Relaxed crystal structures

ZnBe3Se4 (P-43m), relaxed in r2SCANh:
{"group": "P-43m", "cell": {"a": 5.287}, "sites": [["Zn", "1a", 0, 0, 0], ["Be", "3c", 0, 0.5, 0.5], ["Se", "4e", 0.2619, 0.2619, 0.2619]]}

Zn3Be12GeSe16 (I-43m), relaxed in r2SCANh:
{"group": "I-43m", "cell": {"a": 10.661}, "sites": [["Ge", "2a", 0, 0, 0], ["Zn", "6b", 0, 0.5, 0.5], ["Be", "24g", 0.2527, 0.2527, 0.0011], ["Se", "8c", 0.1414, 0.1414, 0.1414], ["Se", "24g", 0.3707, 0.3707, 0.1315]]}

Zn3Be12GeSe16 (R3m), no spin, relaxed in r2SCANh:
{"group": "R3m", "cell": {"a": 15.033, "c": 9.183}, "sites": [["Ge", "3a", 0, 0, 0.8483], ["Zn", "9b", 0.1669, 0.8331, 0.3319], ["Be", "9b", 0.9203, 0.0797, 0.3295], ["Be", "9b", 0.0851, 0.9149, 0.6648], ["Be", "18c", 0.7477, 0.0013, 0.0066], ["Se", "3a", 0, 0, 0.2454], ["Se", "9b", 0.0918, 0.9082, 0.9199], ["Se", "9b", 0.1675, 0.8325, 0.595], ["Se", "9b", 0.2538, 0.7462, 0.2445], ["Se", "18c", 0.992, 0.7463, 0.25]]}

HgZn3Be8Se12 (Cm), relaxed in r2SCANh:
{"group": "Cm", "cell": {"a": 13.192, "b": 7.571, "c": 9.3, "beta": 90.5}, "sites": [["Hg", "2a", 0.1696, 0, 0.3449], ["Zn", "2a", -0.0007, 0, 0.9944], ["Zn", "2a", 0.6659, 0, 0.3346], ["Zn", "2a", 0.3374, 0, 0.6724], ["Be", "2a", 0.8329, 0, 0.6609], ["Be", "2a", 0.5002, 0, 0.0081], ["Be", "4b", 0.917, 0.2484, 0.3319], ["Be", "4b", 0.5803, 0.245, 0.6762], ["Be", "4b", 0.2528, 0.2543, 0.9932], ["Se", "2a", 0.9853, 0, 0.2528], ["Se", "2a", 0.665, 0, 0.595], ["Se", "2a", 0.336, 0, 0.9322], ["Se", "2a", 0.827, 0, 0.9009], ["Se", "2a", 0.4924, 0, 0.2501], ["Se", "2a", 0.1568, 0, 0.6208], ["Se", "4b", 0.0867, 0.2658, 0.9193], ["Se", "4b", 0.7639, 0.2368, 0.2326], ["Se", "4b", 0.42, 0.2612, 0.5777]]}

Zn3Be9PoSe11 (P3m1), relaxed in r2SCANh:
{"group": "P3m1", "cell": {"a": 7.568, "c": 9.244}, "sites": [["Po", "1a", 0, 0, 0.2586], ["Zn", "1a", 0, 0, 0.9775], ["Zn", "1c", "2/3", "1/3", 0.3324], ["Zn", "1b", "1/3", "2/3", 0.6743], ["Be", "3d", 0.1774, 0.8226, 0.34], ["Be", "3d", 0.8318, 0.1682, 0.665], ["Be", "3d", 0.4996, 0.5004, 0.0005], ["Se", "1c", "2/3", "1/3", 0.5918], ["Se", "1b", "1/3", "2/3", 0.9334], ["Se", "3d", 0.8231, 0.1769, 0.9091], ["Se", "3d", 0.492, 0.508, 0.2473], ["Se", "3d", 0.1607, 0.8393, 0.584]]}

Zn4Be12PoSe15 (R3m), relaxed in r2SCANh:
{"group": "R3m", "cell": {"a": 7.543, "c": 36.907}, "sites": [["Po", "3a", 0, 0, 0.0646], ["Zn", "3a", 0, 0, 0.9945], ["Zn", "3a", 0, 0, 0.7506], ["Zn", "3a", 0, 0, 0.5013], ["Zn", "3a", 0, 0, 0.2499], ["Be", "9b", 0.4994, 0.5006, -0.0001], ["Be", "9b", 0.1773, 0.8227, 0.085], ["Be", "9b", 0.8331, 0.1669, 0.167], ["Be", "9b", 0.499, 0.501, 0.2497], ["Se", "3a", 0, 0, 0.8158], ["Se", "3a", 0, 0, 0.5657], ["Se", "3a", 0, 0, 0.3155], ["Se", "9b", 0.8233, 0.1767, 0.9773], ["Se", "9b", 0.4921, 0.5079, 0.0618], ["Se", "9b", 0.1603, 0.8397, 0.146], ["Se", "9b", 0.8255, 0.1745, 0.2284]]}

Zn4Be12PoSe15 (R3m), no spin, relaxed in r2SCANh:
{"group": "R3m", "cell": {"a": 15.081, "c": 9.227}, "sites": [["Po", "3a", 0, 0, 0.2589], ["Zn", "3a", 0, 0, 0.978], ["Zn", "9b", 0.1658, 0.8342, 0.3347], ["Be", "9b", 0.9097, 0.0903, 0.3392], ["Be", "9b", 0.084, 0.916, 0.6655], ["Be", "18c", 0.7513, 0.0018, -0.0009], ["Se", "9b", 0.0883, 0.9117, 0.909], ["Se", "9b", 0.1667, 0.8333, 0.5948], ["Se", "9b", 0.2529, 0.7471, 0.2492], ["Se", "18c", 0.9918, 0.7428, 0.2461]]}

Zn3Be12PtSe16 (I-42m), no spin, relaxed in r2SCANh:
{"group": "I-42m", "cell": {"a": 10.721, "c": 10.279}, "sites": [["Pt", "2a", 0, 0, 0], ["Zn", "2b", 0, 0, 0.5], ["Zn", "4c", 0, 0.5, 0], ["Be", "8i", 0.2596, 0.2596, 0.9984], ["Be", "16j", 0.2494, 0, 0.241], ["Se", "8i", 0.1395, 0.1395, 0.1162], ["Se", "8i", 0.3736, 0.3736, 0.1385], ["Se", "16j", 0.3652, 0.1274, 0.3678]]}

Zn4Be12PoSe15 (R3m), relaxed in r2SCANh:
{"group": "R3m", "cell": {"a": 15.081, "c": 9.227}, "sites": [["Po", "3a", 0, 0, 0.259], ["Zn", "3a", 0, 0, 0.978], ["Zn", "9b", 0.1658, 0.8342, 0.3347], ["Be", "9b", 0.9097, 0.0903, 0.3392], ["Be", "9b", 0.084, 0.916, 0.6655], ["Be", "18c", 0.7513, 0.0018, -0.0009], ["Se", "9b", 0.0883, 0.9117, 0.909], ["Se", "9b", 0.1667, 0.8333, 0.5949], ["Se", "9b", 0.2529, 0.7471, 0.2492], ["Se", "18c", 0.9918, 0.7428, 0.2461]]}

Zn4Be12PoSe15 (Cm), relaxed in r2SCANh:
{"group": "Cm", "cell": {"a": 13.054, "b": 7.543, "c": 13.061, "beta": 109.49}, "sites": [["Po", "2a", 0.3063, 0, 0.4344], ["Zn", "2a", -0.0009, 0, -0.0021], ["Zn", "2a", 0.7497, 0, 0.2502], ["Zn", "2a", 0.5149, 0, 0.507], ["Zn", "2a", 0.2499, 0, 0.7496], ["Be", "2a", 0.4998, 0, -0.0006], ["Be", "2a", 0.2459, 0, 0.2341], ["Be", "2a", 0.0004, 0, 0.5014], ["Be", "2a", 0.7514, 0, 0.755], ["Be", "4b", 0.2502, 0.2512, -0.0017], ["Be", "4b", 0.0001, 0.2507, 0.249], ["Be", "4b", 0.7472, 0.2346, 0.5058], ["Be", "4b", 0.5002, 0.2505, 0.7507], ["Se", "2a", 0.0631, 0, 0.1929], ["Se", "2a", 0.8151, 0, 0.447], ["Se", "2a", 0.5683, 0, 0.7007], ["Se", "2a", 0.3154, 0, 0.9457], ["Se", "2a", 0.804, 0, 0.9354], ["Se", "2a", 0.5536, 0, 0.1841], ["Se", "2a", 0.0537, 0, 0.6849], ["Se", "4b", 0.0656, 0.2618, 0.9345], ["Se", "4b", 0.8151, 0.2586, 0.1806], ["Se", "4b", 0.5657, 0.263, 0.4344], ["Se", "4b", 0.3155, 0.2649, 0.6883]]}

ZnBe3Se4 (Cm), no spin, relaxed in r2SCANh:
{"group": "Cm", "cell": {"a": 12.957, "b": 7.48, "c": 12.945, "beta": 109.59}, "sites": [["Se", "2a", 0.3136, 0, 0.4385], ["Zn", "2a", 1.0001, 0, 1.0009], ["Zn", "2a", 0.7487, 0, 0.2469], ["Zn", "2a", 0.0017, 0, 0.5005], ["Zn", "2a", 0.2519, 0, 0.7514], ["Be", "2a", 0.4994, 0, 0.9994], ["Be", "2a", 0.2524, 0, 0.2523], ["Be", "2a", 0.5001, 0, 0.4993], ["Be", "2a", 0.7474, 0, 0.7468], ["Be", "4b", 0.2495, 0.2504, 0.9993], ["Be", "4b", 0.0002, 0.2543, 0.2496], ["Be", "4b", 0.7499, 0.2487, 0.4995], ["Be", "4b", 0.4992, 0.2464, 0.7499], ["Se", "2a", 0.0669, 0, 0.2], ["Se", "2a", 0.8059, 0, 0.4424], ["Se", "2a", 0.5609, 0, 0.684], ["Se", "2a", 0.3157, 0, 0.9472], ["Se", "2a", 0.8023, 0, 0.9326], ["Se", "2a", 0.5528, 0, 0.1813], ["Se", "2a", 0.0567, 0, 0.6976], ["Se", "4b", 0.0648, 0.2638, 0.9344], ["Se", "4b", 0.8157, 0.2622, 0.1842], ["Se", "4b", 0.5655, 0.2361, 0.4341], ["Se", "4b", 0.3148, 0.2619, 0.6838]]}
